Relaxed surfaces of HfNa2Te3 (C2/m)

Miller indices refer to the conventional cell with roughly a = 7.3 Å, b = 12.7 Å, c = 7.8 Å, beta = 108.4°. A slab's termination, or an adsorbate's site, needn't be the most stable one. Unless it was free, the lattice is the bulk crystal's, which may come from another functional.

A (10-1) slab (6 Hf, 12 Na and 18 Te atoms), relaxed in RPBE with the first 12 atoms held:
36
Lattice="9.1195 0 0 0 13.2219 0 0 0 21.8255" pbc="T T F"
Te 9.04 2.421 10.677
Te 9.04 10.801 10.677
Te 4.037 6.611 10.848
Na 2.093 0 10.913
Na 6.653 0 10.913
Hf 2.093 4.369 10.913
Na 6.653 4.557 10.913
Na 6.653 8.665 10.913
Hf 2.093 8.853 10.913
Te 0.148 6.611 10.978
Te 4.265 2.421 11.149
Te 4.265 10.801 11.149
Te 1.756 0 7.214
Te 7.12 4.096 7.161
Te 7.12 9.126 7.161
Na 4.631 2.081 7.598
Na 4.631 11.141 7.598
Te 7.149 0 7.708
Na 0.016 6.611 7.694
Na 4.859 6.611 7.674
Hf 9.051 2.24 7.915
Hf 9.051 10.981 7.915
Te 2.21 4.11 7.974
Te 2.21 9.112 7.974
Hf 4.254 2.24 13.911
Te 1.976 4.11 13.851
Te 1.976 9.112 13.851
Hf 4.254 10.981 13.911
Te 6.156 0 14.118
Na 4.17 6.611 14.132
Na 8.674 2.081 14.227
Na 8.446 6.611 14.152
Na 8.674 11.141 14.227
Te 2.43 0 14.612
Te 6.185 4.096 14.665
Te 6.185 9.126 14.665

A (10-1) slab (6 Hf, 12 Na and 18 Te atoms), relaxed in RPBE with the first 22 atoms held:
36
Lattice="9.1195 0 0 0 13.2219 0 0 0 21.8255" pbc="T T F"
Te 7.12 4.096 5.911
Te 7.12 9.126 5.911
Te 1.756 0 5.964
Na 4.631 2.081 6.348
Na 4.631 11.141 6.348
Na 0.016 6.611 6.444
Na 4.859 6.611 6.424
Te 7.149 0 6.458
Hf 9.051 2.24 6.665
Te 2.21 4.11 6.724
Te 2.21 9.112 6.724
Hf 9.051 10.981 6.665
Te 9.04 2.421 9.427
Te 9.04 10.801 9.427
Te 4.037 6.611 9.598
Na 2.093 0 9.663
Na 6.653 0 9.663
Hf 2.093 4.369 9.663
Na 6.653 4.557 9.663
Te 0.148 6.611 9.728
Na 6.653 8.665 9.663
Hf 2.093 8.853 9.663
Te 4.296 2.358 9.575
Te 4.296 10.864 9.575
Hf 4.348 2.215 12.349
Hf 4.348 11.007 12.349
Te 2.106 4.068 12.562
Te 2.106 9.154 12.562
Te 6.216 0 12.83
Na 8.76 2.051 12.8
Na 4.262 6.611 12.806
Na 8.383 6.611 12.81
Na 8.76 11.171 12.8
Te 2.496 0 13.054
Te 6.288 4.085 13.114
Te 6.288 9.136 13.114

A (10-1) slab with CO added as an adsorbate (1 C, 6 Hf, 12 Na, 1 O and 18 Te atoms), relaxed in RPBE with the first 22 atoms held:
38
Lattice="9.1195 0 0 0 13.2219 0 0 0 21.8255" pbc="T T F"
Te 7.12 4.096 5.911
Te 7.12 9.126 5.911
Te 1.756 0 5.964
Na 4.631 2.081 6.348
Na 4.631 11.141 6.348
Na 0.016 6.611 6.444
Na 4.859 6.611 6.424
Te 7.149 0 6.458
Hf 9.051 2.24 6.665
Te 2.21 4.11 6.724
Te 2.21 9.112 6.724
Hf 9.051 10.981 6.665
Te 9.04 2.421 9.427
Te 9.04 10.801 9.427
Te 4.037 6.611 9.598
Na 2.093 0 9.663
Na 6.653 0 9.663
Hf 2.093 4.369 9.663
Na 6.653 4.557 9.663
Te 0.148 6.611 9.728
Na 6.653 8.665 9.663
Hf 2.093 8.853 9.663
Te 4.305 2.358 9.584
Te 4.271 10.862 9.59
Hf 4.324 2.228 12.355
Hf 4.372 10.952 12.436
Te 2.095 4.085 12.573
Te 2.089 9.106 12.591
Na 8.761 2.043 12.814
Na 8.48 6.535 12.826
Na 4.277 6.592 12.799
Na 8.779 11.174 12.774
Te 6.168 13.216 12.924
Te 2.435 0.041 12.967
Te 6.292 4.065 13.12
Te 6.366 9.072 13.053
C 4.088 11.005 14.737
O 3.961 11.004 15.88

A (10-1) slab with CO added as an adsorbate (1 C, 6 Hf, 12 Na, 1 O and 18 Te atoms), relaxed in RPBE with the first 22 atoms held:
38
Lattice="9.1195 0 0 0 13.2219 0 0 0 21.8255" pbc="T T F"
Te 7.12 4.096 5.911
Te 7.12 9.126 5.911
Te 1.756 0 5.964
Na 4.631 2.081 6.348
Na 4.631 11.141 6.348
Na 0.016 6.611 6.444
Na 4.859 6.611 6.424
Te 7.149 0 6.458
Hf 9.051 2.24 6.665
Te 2.21 4.11 6.724
Te 2.21 9.112 6.724
Hf 9.051 10.981 6.665
Te 9.04 2.421 9.427
Te 9.04 10.801 9.427
Te 4.037 6.611 9.598
Na 2.093 0 9.663
Na 6.653 0 9.663
Hf 2.093 4.369 9.663
Na 6.653 4.557 9.663
Te 0.148 6.611 9.728
Na 6.653 8.665 9.663
Hf 2.093 8.853 9.663
Te 4.298 2.359 9.574
Te 4.298 10.863 9.573
Hf 4.347 2.212 12.347
Hf 4.348 11.01 12.347
Te 2.107 4.066 12.562
Te 2.107 9.156 12.561
Te 6.214 0 12.83
Na 8.76 2.049 12.784
Na 4.275 6.611 12.794
Na 8.76 11.173 12.784
Na 8.47 6.61 12.868
Te 2.492 0 13.056
Te 6.28 4.076 13.123
Te 6.28 9.146 13.122
C 8.711 6.623 15.587
O 8.699 6.631 16.724

A (131) slab (6 Hf, 12 Na and 18 Te atoms), relaxed in RPBE with the first 12 atoms held:
36
Lattice="10.1573 0 0 4.4918 11.9101 0 0 0 21.8036" pbc="T T F"
Te 2.551 2.181 10.681
Te 10.614 6.535 10.666
Na 5.666 1.407 10.795
Te 5.093 8.541 10.811
Na 9.703 3.429 10.902
Hf 7.79 7.409 10.929
Na 11.949 9.384 10.902
Hf 5.951 11.36 10.874
Na 3.583 5.451 11.009
Te 8.648 10.227 10.993
Te 8.792 0.324 11.137
Te 6.698 4.678 11.123
Te 11.685 8.867 7.125
Te 10.04 3.577 7.213
Te 5.072 1.468 7.267
Na 8.146 0.163 7.512
Na 6.614 4.196 7.628
Te 3.276 5.174 7.707
Na 4.639 8.231 7.65
Na 8.777 10.256 7.709
Hf 2.489 2.377 7.931
Hf 10.766 6.352 7.898
Te 5.683 11.62 7.945
Te 7.878 7.084 7.976
Te 5.862 11.684 13.827
Hf 8.641 0.506 13.906
Hf 6.76 4.481 13.873
Te 8.057 7.148 13.859
Te 5.973 1.685 14.096
Na 4.964 8.512 14.095
Na 2.635 2.662 14.176
Na 9.102 10.538 14.153
Na 11.26 6.696 14.292
Te 4.177 5.39 14.536
Te 9.366 3.281 14.591
Te 12.212 9.901 14.679

A (131) slab (6 Hf, 12 Na and 18 Te atoms), relaxed in RPBE with the first 22 atoms held:
36
Lattice="10.1573 0 0 4.4918 11.9101 0 0 0 21.8036" pbc="T T F"
Te 11.685 8.867 5.875
Te 5.072 1.468 6.017
Te 10.04 3.577 5.963
Na 8.146 0.163 6.262
Na 6.614 4.196 6.378
Na 4.639 8.231 6.4
Te 3.276 5.174 6.457
Na 8.777 10.256 6.459
Hf 10.766 6.352 6.648
Hf 2.489 2.377 6.681
Te 7.878 7.084 6.726
Te 5.683 11.62 6.695
Te 2.551 2.181 9.431
Te 10.614 6.535 9.416
Na 5.666 1.407 9.545
Te 5.093 8.541 9.561
Hf 5.951 11.36 9.624
Na 9.703 3.429 9.652
Hf 7.79 7.409 9.679
Na 11.949 9.384 9.652
Te 8.648 10.227 9.743
Na 3.583 5.451 9.759
Te 8.729 0.366 9.518
Te 6.703 4.615 9.568
Hf 8.557 0.477 12.305
Hf 6.699 4.423 12.329
Te 5.738 11.665 12.532
Te 7.973 7.062 12.571
Te 5.928 1.654 12.777
Na 2.551 2.647 12.773
Na 11.22 6.639 12.787
Na 4.899 8.458 12.775
Na 9.045 10.541 12.85
Te 9.313 3.238 13.027
Te 4.126 5.339 13.07
Te 12.136 9.856 13.091

A (131) slab with CO added as an adsorbate (1 C, 6 Hf, 12 Na, 1 O and 18 Te atoms), relaxed in RPBE with the first 22 atoms held:
38
Lattice="10.1573 0 0 4.4918 11.9101 0 0 0 21.8036" pbc="T T F"
Te 11.685 8.867 5.875
Te 5.072 1.468 6.017
Te 10.04 3.577 5.963
Na 8.146 0.163 6.262
Na 6.614 4.196 6.378
Na 4.639 8.231 6.4
Te 3.276 5.174 6.457
Na 8.777 10.256 6.459
Hf 10.766 6.352 6.648
Hf 2.489 2.377 6.681
Te 7.878 7.084 6.726
Te 5.683 11.62 6.695
Te 2.551 2.181 9.431
Te 10.614 6.535 9.416
Na 5.666 1.407 9.545
Te 5.093 8.541 9.561
Hf 5.951 11.36 9.624
Na 9.703 3.429 9.652
Hf 7.79 7.409 9.679
Na 11.949 9.384 9.652
Te 8.648 10.227 9.743
Na 3.583 5.451 9.759
Te 8.746 0.372 9.532
Te 6.695 4.611 9.573
Hf 6.706 4.465 12.333
Hf 8.56 0.438 12.399
Te 7.948 7.095 12.582
Te 5.765 11.642 12.562
Na 2.559 2.619 12.757
Na 11.147 6.465 12.789
Na 4.881 8.439 12.769
Te 5.98 1.682 12.911
Te 9.346 3.322 12.945
Na 9.019 10.555 12.862
Te 12.086 9.768 13.01
Te 4.111 5.316 13.061
C 8.766 0.564 14.696
O 8.864 0.596 15.842

A (131) slab with CO added as an adsorbate (1 C, 6 Hf, 12 Na, 1 O and 18 Te atoms), relaxed in RPBE with the first 22 atoms held:
38
Lattice="10.1573 0 0 4.4918 11.9101 0 0 0 21.8036" pbc="T T F"
Te 11.685 8.867 5.875
Te 5.072 1.468 6.017
Te 10.04 3.577 5.963
Na 8.146 0.163 6.262
Na 6.614 4.196 6.378
Na 4.639 8.231 6.4
Te 3.276 5.174 6.457
Na 8.777 10.256 6.459
Hf 10.766 6.352 6.648
Hf 2.489 2.377 6.681
Te 7.878 7.084 6.726
Te 5.683 11.62 6.695
Te 2.551 2.181 9.431
Te 10.614 6.535 9.416
Na 5.666 1.407 9.545
Te 5.093 8.541 9.561
Hf 5.951 11.36 9.624
Na 9.703 3.429 9.652
Hf 7.79 7.409 9.679
Na 11.949 9.384 9.652
Te 8.648 10.227 9.743
Na 3.583 5.451 9.759
Te 8.727 0.367 9.509
Te 6.702 4.615 9.566
Hf 8.552 0.477 12.296
Hf 6.701 4.42 12.327
Te 5.73 11.669 12.526
Te 7.976 7.054 12.572
Te 5.927 1.651 12.775
Na 2.553 2.645 12.757
Na 11.227 6.629 12.773
Na 4.905 8.452 12.767
Na 9.014 10.516 12.909
Te 9.316 3.235 13.027
Te 4.129 5.334 13.073
Te 12.153 9.848 13.078
C 8.99 10.464 15.671
O 9.154 10.437 16.797
